Relaxed structures from a DFT study of Ta(CH3OH)(CH3O)N adsorbed on N-terminated ε-TaN(10-11)

They can include metastable forms and reference structures, such as a clean host or a free molecule. Learned potentials proposed many of the starting structures, and made any amorphous part.

A slab (C2H7N49O2Ta49), relaxed in rev-vdW-DF2 with the first 56 atoms held:
109
Lattice="10.7408 0 0 0 10.4199 0 0 0 27.5" pbc="T T F"
N 3.712 1.023 6
N 9.083 3.628 6
N 3.712 6.233 6
N 9.083 8.838 6
Ta 5.541 0 6.553
Ta 0.17 2.605 6.553
Ta 5.541 5.21 6.553
Ta 0.17 7.815 6.553
Ta 2.224 0 6.961
N 7.594 0.559 6.961
Ta 7.594 2.605 6.961
N 2.224 3.164 6.961
Ta 2.224 5.21 6.961
N 7.594 5.769 6.961
Ta 7.594 7.815 6.961
N 2.224 8.374 6.961
Ta 9.648 0 7.369
Ta 4.277 2.605 7.369
Ta 9.648 5.21 7.369
Ta 4.277 7.815 7.369
N 0.735 1.023 7.922
N 6.106 3.628 7.922
N 0.735 6.233 7.922
N 6.106 8.838 7.922
N 5.292 1.023 8.447
N 10.662 3.628 8.447
N 5.292 6.233 8.447
N 10.662 8.838 8.447
Ta 7.12 0 9
Ta 1.75 2.605 9
Ta 7.12 5.21 9
Ta 1.75 7.815 9
Ta 3.803 0 9.408
N 9.174 0.559 9.408
Ta 9.174 2.605 9.408
N 3.803 3.164 9.408
Ta 3.803 5.21 9.408
N 9.174 5.769 9.408
Ta 9.174 7.815 9.408
N 3.803 8.374 9.408
Ta 0.486 0 9.816
Ta 5.857 2.605 9.816
Ta 0.486 5.21 9.816
Ta 5.857 7.815 9.816
N 2.315 1.023 10.369
N 7.685 3.628 10.369
N 2.315 6.233 10.369
N 7.685 8.838 10.369
N 6.872 1.023 10.894
N 1.501 3.628 10.894
N 6.872 6.233 10.894
N 1.501 8.838 10.894
Ta 8.7 0 11.447
Ta 3.33 2.605 11.447
Ta 8.7 5.21 11.447
Ta 3.33 7.815 11.447
N 0.009 0.551 11.842
N 5.389 3.167 11.848
Ta 5.383 5.206 11.848
Ta 0.015 2.595 11.857
N 0.011 5.75 11.866
Ta 0.026 7.789 11.851
N 5.383 8.38 11.863
Ta 5.399 10.416 11.864
Ta 7.438 2.606 12.282
Ta 2.059 5.212 12.268
Ta 7.437 7.822 12.273
Ta 2.061 10.417 12.264
N 3.896 1.026 12.796
N 9.264 3.627 12.803
N 3.899 6.238 12.801
N 9.28 8.82 12.785
N 8.437 0.974 13.312
N 3.031 3.622 13.328
N 8.416 6.219 13.315
N 3.049 8.827 13.344
Ta 4.903 2.67 13.894
Ta 4.973 7.853 13.946
Ta 10.363 10.385 13.899
Ta 10.331 5.182 13.952
N 1.632 0.555 14.334
Ta 1.503 2.573 14.268
Ta 6.862 5.272 14.263
N 1.619 5.778 14.331
Ta 1.513 7.792 14.274
N 7.025 8.407 14.349
N 6.985 3.232 14.381
Ta 6.965 10.415 14.389
Ta 3.708 0.056 14.578
Ta 3.719 5.252 14.604
Ta 9.106 7.809 14.597
Ta 9.1 2.517 14.668
N 0.013 3.515 15.174
N 5.38 6.227 15.169
N 0.011 8.777 15.155
N 5.333 1.063 15.295
N 8.038 1.211 15.947
Ta 6.515 2.315 16.287
H 7.922 4.783 16.555
O 7.306 4.237 17.143
H 6.04 5.812 17.691
O 5.784 2.079 18.045
H 4.005 1.038 18.243
C 6.717 5.09 18.167
H 7.524 5.604 18.703
C 4.627 1.775 18.783
H 6.175 4.422 18.842
H 4.018 2.68 18.949
H 4.906 1.351 19.761

A slab (C2H7N49O2Ta49), relaxed in rev-vdW-DF2 with the first 56 atoms held:
109
Lattice="10.7408 0 0 0 10.4199 0 0 0 27.5" pbc="T T F"
N 3.712 1.023 6
N 9.083 3.628 6
N 3.712 6.233 6
N 9.083 8.838 6
Ta 5.541 0 6.553
Ta 0.17 2.605 6.553
Ta 5.541 5.21 6.553
Ta 0.17 7.815 6.553
Ta 2.224 0 6.961
N 7.594 0.559 6.961
Ta 7.594 2.605 6.961
N 2.224 3.164 6.961
Ta 2.224 5.21 6.961
N 7.594 5.769 6.961
Ta 7.594 7.815 6.961
N 2.224 8.374 6.961
Ta 9.648 0 7.369
Ta 4.277 2.605 7.369
Ta 9.648 5.21 7.369
Ta 4.277 7.815 7.369
N 0.735 1.023 7.922
N 6.106 3.628 7.922
N 0.735 6.233 7.922
N 6.106 8.838 7.922
N 5.292 1.023 8.447
N 10.662 3.628 8.447
N 5.292 6.233 8.447
N 10.662 8.838 8.447
Ta 7.12 0 9
Ta 1.75 2.605 9
Ta 7.12 5.21 9
Ta 1.75 7.815 9
Ta 3.803 0 9.408
N 9.174 0.559 9.408
Ta 9.174 2.605 9.408
N 3.803 3.164 9.408
Ta 3.803 5.21 9.408
N 9.174 5.769 9.408
Ta 9.174 7.815 9.408
N 3.803 8.374 9.408
Ta 0.486 0 9.816
Ta 5.857 2.605 9.816
Ta 0.486 5.21 9.816
Ta 5.857 7.815 9.816
N 2.315 1.023 10.369
N 7.685 3.628 10.369
N 2.315 6.233 10.369
N 7.685 8.838 10.369
N 6.872 1.023 10.894
N 1.501 3.628 10.894
N 6.872 6.233 10.894
N 1.501 8.838 10.894
Ta 8.7 0 11.447
Ta 3.33 2.605 11.447
Ta 8.7 5.21 11.447
Ta 3.33 7.815 11.447
Ta 0.017 2.6 11.847
N 5.391 8.39 11.81
Ta 5.379 0.002 11.858
N 0.016 0.557 11.86
N 5.38 3.147 11.868
Ta 5.397 5.187 11.854
N 0.013 5.774 11.86
Ta 0.02 7.812 11.857
Ta 2.075 0.011 12.27
Ta 7.433 2.6 12.265
Ta 2.07 5.212 12.272
Ta 7.447 7.807 12.265
N 3.88 1.026 12.816
N 9.269 3.628 12.791
N 3.911 6.211 12.806
N 9.279 8.842 12.801
N 8.413 1.007 13.329
N 8.406 6.197 13.344
N 3.062 8.807 13.32
N 3.048 3.611 13.361
Ta 4.997 7.777 13.841
Ta 10.348 0.025 13.946
Ta 4.958 2.572 13.949
Ta 10.33 5.246 13.929
Ta 6.852 0.007 14.251
N 1.603 0.62 14.282
Ta 1.476 2.619 14.259
N 6.985 3.167 14.324
Ta 6.859 5.184 14.281
N 1.611 5.831 14.296
N 7.011 8.407 14.348
Ta 1.559 7.848 14.397
Ta 9.089 2.643 14.594
Ta 9.132 7.84 14.602
Ta 3.668 5.221 14.672
Ta 3.63 10.3 14.711
N 5.341 0.904 15.17
N 10.731 3.6 15.165
N 5.42 6.221 15.236
N 10.718 8.821 15.187
N 2.86 8.969 16.084
H 6.638 8.278 16.274
Ta 4.131 7.617 16.4
O 3.263 5.777 16.699
H 1.195 5.489 16.864
O 6.04 8.29 17.091
H 6.158 10.361 17.436
C 2.097 5.477 17.492
H 2.23 4.474 17.922
C 6.345 9.416 17.964
H 2.008 6.223 18.297
H 7.396 9.339 18.273
H 5.687 9.324 18.835

A slab (C2H7N49O2Ta49), relaxed in rev-vdW-DF2 with the first 56 atoms held:
109
Lattice="10.7408 0 0 0 10.4199 0 0 0 27.5" pbc="T T F"
N 3.712 1.023 6
N 9.083 3.628 6
N 3.712 6.233 6
N 9.083 8.838 6
Ta 5.541 0 6.553
Ta 0.17 2.605 6.553
Ta 5.541 5.21 6.553
Ta 0.17 7.815 6.553
Ta 2.224 0 6.961
N 7.594 0.559 6.961
Ta 7.594 2.605 6.961
N 2.224 3.164 6.961
Ta 2.224 5.21 6.961
N 7.594 5.769 6.961
Ta 7.594 7.815 6.961
N 2.224 8.374 6.961
Ta 9.648 0 7.369
Ta 4.277 2.605 7.369
Ta 9.648 5.21 7.369
Ta 4.277 7.815 7.369
N 0.735 1.023 7.922
N 6.106 3.628 7.922
N 0.735 6.233 7.922
N 6.106 8.838 7.922
N 5.292 1.023 8.447
N 10.662 3.628 8.447
N 5.292 6.233 8.447
N 10.662 8.838 8.447
Ta 7.12 0 9
Ta 1.75 2.605 9
Ta 7.12 5.21 9
Ta 1.75 7.815 9
Ta 3.803 0 9.408
N 9.174 0.559 9.408
Ta 9.174 2.605 9.408
N 3.803 3.164 9.408
Ta 3.803 5.21 9.408
N 9.174 5.769 9.408
Ta 9.174 7.815 9.408
N 3.803 8.374 9.408
Ta 0.486 0 9.816
Ta 5.857 2.605 9.816
Ta 0.486 5.21 9.816
Ta 5.857 7.815 9.816
N 2.315 1.023 10.369
N 7.685 3.628 10.369
N 2.315 6.233 10.369
N 7.685 8.838 10.369
N 6.872 1.023 10.894
N 1.501 3.628 10.894
N 6.872 6.233 10.894
N 1.501 8.838 10.894
Ta 8.7 0 11.447
Ta 3.33 2.605 11.447
Ta 8.7 5.21 11.447
Ta 3.33 7.815 11.447
N 0.009 0.564 11.844
Ta 5.4 5.184 11.85
Ta 0.014 2.604 11.862
N 5.39 3.143 11.868
N 0.019 5.768 11.85
Ta 0.024 7.809 11.864
N 5.379 8.367 11.85
Ta 5.382 10.41 11.861
Ta 7.452 2.617 12.28
Ta 2.082 5.212 12.262
Ta 7.429 7.808 12.267
Ta 2.072 10.4 12.267
N 3.889 1.01 12.822
N 9.268 3.642 12.807
N 3.923 6.223 12.788
N 9.251 8.828 12.783
N 3.05 3.604 13.326
N 8.423 6.221 13.338
N 3.064 8.806 13.348
N 8.388 0.994 13.354
Ta 4.993 2.596 13.947
Ta 10.354 5.247 13.921
Ta 4.978 7.806 13.928
Ta 10.259 10.417 13.875
N 1.584 0.588 14.285
Ta 1.506 2.644 14.277
N 7.019 3.197 14.335
Ta 6.878 5.205 14.275
N 1.669 5.8 14.317
Ta 1.532 7.801 14.282
N 7.004 8.368 14.346
Ta 6.829 10.382 14.255
Ta 3.739 5.229 14.596
Ta 9.103 7.835 14.594
Ta 9.13 2.609 14.669
Ta 3.666 10.387 14.718
N 0.046 3.67 15.132
N 5.385 0.952 15.161
N 5.381 6.171 15.171
N 0.035 8.821 15.328
N 10.05 1.077 15.709
Ta 0.947 10.413 16.174
O 2.981 0.225 16.727
H 4.636 1.224 17.463
C 3.571 1.101 17.698
H 10.218 1.219 17.683
H 3.088 2.094 17.66
O 0.209 0.704 18.124
H 3.455 0.656 18.699
H 1.009 2.249 19.292
C 0.599 1.237 19.408
H 1.36 0.568 19.819
H 10.463 1.253 20.07

A slab (C2H7N49O2Ta49), relaxed in rev-vdW-DF2 with the first 56 atoms held:
109
Lattice="10.7408 0 0 0 10.4199 0 0 0 27.5" pbc="T T F"
N 3.712 1.023 6
N 9.083 3.628 6
N 3.712 6.233 6
N 9.083 8.838 6
Ta 5.541 0 6.553
Ta 0.17 2.605 6.553
Ta 5.541 5.21 6.553
Ta 0.17 7.815 6.553
Ta 2.224 0 6.961
N 7.594 0.559 6.961
Ta 7.594 2.605 6.961
N 2.224 3.164 6.961
Ta 2.224 5.21 6.961
N 7.594 5.769 6.961
Ta 7.594 7.815 6.961
N 2.224 8.374 6.961
Ta 9.648 0 7.369
Ta 4.277 2.605 7.369
Ta 9.648 5.21 7.369
Ta 4.277 7.815 7.369
N 0.735 1.023 7.922
N 6.106 3.628 7.922
N 0.735 6.233 7.922
N 6.106 8.838 7.922
N 5.292 1.023 8.447
N 10.662 3.628 8.447
N 5.292 6.233 8.447
N 10.662 8.838 8.447
Ta 7.12 0 9
Ta 1.75 2.605 9
Ta 7.12 5.21 9
Ta 1.75 7.815 9
Ta 3.803 0 9.408
N 9.174 0.559 9.408
Ta 9.174 2.605 9.408
N 3.803 3.164 9.408
Ta 3.803 5.21 9.408
N 9.174 5.769 9.408
Ta 9.174 7.815 9.408
N 3.803 8.374 9.408
Ta 0.486 0 9.816
Ta 5.857 2.605 9.816
Ta 0.486 5.21 9.816
Ta 5.857 7.815 9.816
N 2.315 1.023 10.369
N 7.685 3.628 10.369
N 2.315 6.233 10.369
N 7.685 8.838 10.369
N 6.872 1.023 10.894
N 1.501 3.628 10.894
N 6.872 6.233 10.894
N 1.501 8.838 10.894
Ta 8.7 0 11.447
Ta 3.33 2.605 11.447
Ta 8.7 5.21 11.447
Ta 3.33 7.815 11.447
N 0.019 0.559 11.849
N 5.378 3.157 11.85
N 0.009 5.774 11.842
Ta 0.023 2.599 11.86
Ta 5.383 5.2 11.861
Ta 0.014 7.814 11.86
N 5.391 8.353 11.869
Ta 5.4 10.394 11.851
Ta 2.082 0.003 12.261
Ta 7.427 2.599 12.264
Ta 2.072 5.192 12.27
Ta 7.454 7.827 12.285
N 3.923 1.014 12.787
N 9.252 3.619 12.779
N 3.889 6.22 12.826
N 9.271 8.849 12.813
N 8.421 1.01 13.332
N 3.065 3.6 13.35
N 3.052 8.816 13.323
N 8.389 6.206 13.365
Ta 10.352 0.038 13.92
Ta 4.977 2.598 13.929
Ta 10.26 5.212 13.872
Ta 4.993 7.81 13.946
N 1.668 0.59 14.316
Ta 1.535 2.589 14.281
N 7.001 3.157 14.343
Ta 6.828 5.171 14.254
N 1.576 5.806 14.274
Ta 1.506 7.857 14.266
N 7.024 8.408 14.338
Ta 6.879 10.415 14.277
Ta 3.74 0.019 14.594
Ta 9.095 2.622 14.585
Ta 3.679 5.181 14.718
Ta 9.14 7.818 14.679
N 0.052 8.887 15.129
N 5.382 0.961 15.173
N 5.387 6.167 15.163
N 0.016 3.6 15.31
N 10.11 6.298 15.749
Ta 0.929 5.173 16.163
O 2.97 5.502 16.719
H 3.199 7.532 17.184
C 3.435 6.538 17.604
H 0.484 2.081 17.703
H 4.526 6.453 17.704
H 2.097 3.834 18.077
O 1.14 4.048 18.084
C 0.359 2.874 18.453
H 10.055 3.197 18.478
H 2.951 6.42 18.589
H 0.673 2.538 19.449

A slab (C2H7N49O2Ta49), relaxed in rev-vdW-DF2 with the first 56 atoms held:
109
Lattice="10.7408 0 0 0 10.4199 0 0 0 27.5" pbc="T T F"
N 3.712 1.023 6
N 9.083 3.628 6
N 3.712 6.233 6
N 9.083 8.838 6
Ta 5.541 0 6.553
Ta 0.17 2.605 6.553
Ta 5.541 5.21 6.553
Ta 0.17 7.815 6.553
Ta 2.224 0 6.961
N 7.594 0.559 6.961
Ta 7.594 2.605 6.961
N 2.224 3.164 6.961
Ta 2.224 5.21 6.961
N 7.594 5.769 6.961
Ta 7.594 7.815 6.961
N 2.224 8.374 6.961
Ta 9.648 0 7.369
Ta 4.277 2.605 7.369
Ta 9.648 5.21 7.369
Ta 4.277 7.815 7.369
N 0.735 1.023 7.922
N 6.106 3.628 7.922
N 0.735 6.233 7.922
N 6.106 8.838 7.922
N 5.292 1.023 8.447
N 10.662 3.628 8.447
N 5.292 6.233 8.447
N 10.662 8.838 8.447
Ta 7.12 0 9
Ta 1.75 2.605 9
Ta 7.12 5.21 9
Ta 1.75 7.815 9
Ta 3.803 0 9.408
N 9.174 0.559 9.408
Ta 9.174 2.605 9.408
N 3.803 3.164 9.408
Ta 3.803 5.21 9.408
N 9.174 5.769 9.408
Ta 9.174 7.815 9.408
N 3.803 8.374 9.408
Ta 0.486 0 9.816
Ta 5.857 2.605 9.816
Ta 0.486 5.21 9.816
Ta 5.857 7.815 9.816
N 2.315 1.023 10.369
N 7.685 3.628 10.369
N 2.315 6.233 10.369
N 7.685 8.838 10.369
N 6.872 1.023 10.894
N 1.501 3.628 10.894
N 6.872 6.233 10.894
N 1.501 8.838 10.894
Ta 8.7 0 11.447
Ta 3.33 2.605 11.447
Ta 8.7 5.21 11.447
Ta 3.33 7.815 11.447
N 5.38 3.158 11.841
N 0.018 5.77 11.846
N 0.012 0.561 11.868
Ta 0.03 2.597 11.868
Ta 5.383 5.202 11.858
Ta 0.017 7.81 11.851
N 5.381 8.355 11.861
Ta 5.397 10.394 11.85
Ta 2.065 0.007 12.272
Ta 7.432 2.601 12.265
Ta 2.066 5.209 12.282
Ta 7.43 7.818 12.266
N 3.911 1.007 12.782
N 9.266 3.626 12.796
N 3.889 6.233 12.804
N 9.274 8.843 12.807
N 8.421 1.01 13.347
N 3.067 3.584 13.316
N 8.394 6.225 13.325
N 3.049 8.825 13.314
Ta 4.993 2.574 13.9
Ta 10.265 5.266 13.886
Ta 4.965 7.789 13.945
Ta 10.346 0.026 13.954
Ta 1.514 7.859 14.244
N 7.001 3.162 14.338
Ta 6.863 5.181 14.272
N 6.99 8.38 14.332
Ta 6.884 10.396 14.275
N 1.654 0.586 14.355
Ta 1.604 2.598 14.39
N 1.594 5.829 14.375
Ta 3.739 0.01 14.591
Ta 9.072 2.654 14.582
Ta 9.078 7.845 14.595
Ta 3.712 5.137 14.682
N 5.386 0.967 15.155
N 5.374 6.13 15.178
N 0.023 8.8 15.201
N 10.711 3.663 15.283
N 2.662 3.869 15.97
Ta 1.1 4.915 16.308
H 0.627 7.827 16.563
O 1.117 7.071 17.04
H 2.938 8.047 17.405
C 2.111 7.583 17.964
O 0.618 4.623 18.133
H 2.484 6.731 18.545
H 1.637 8.312 18.635
C 10.6 5.027 19.243
H 10.325 6.093 19.166
H 9.673 4.433 19.303
H 0.436 4.872 20.17
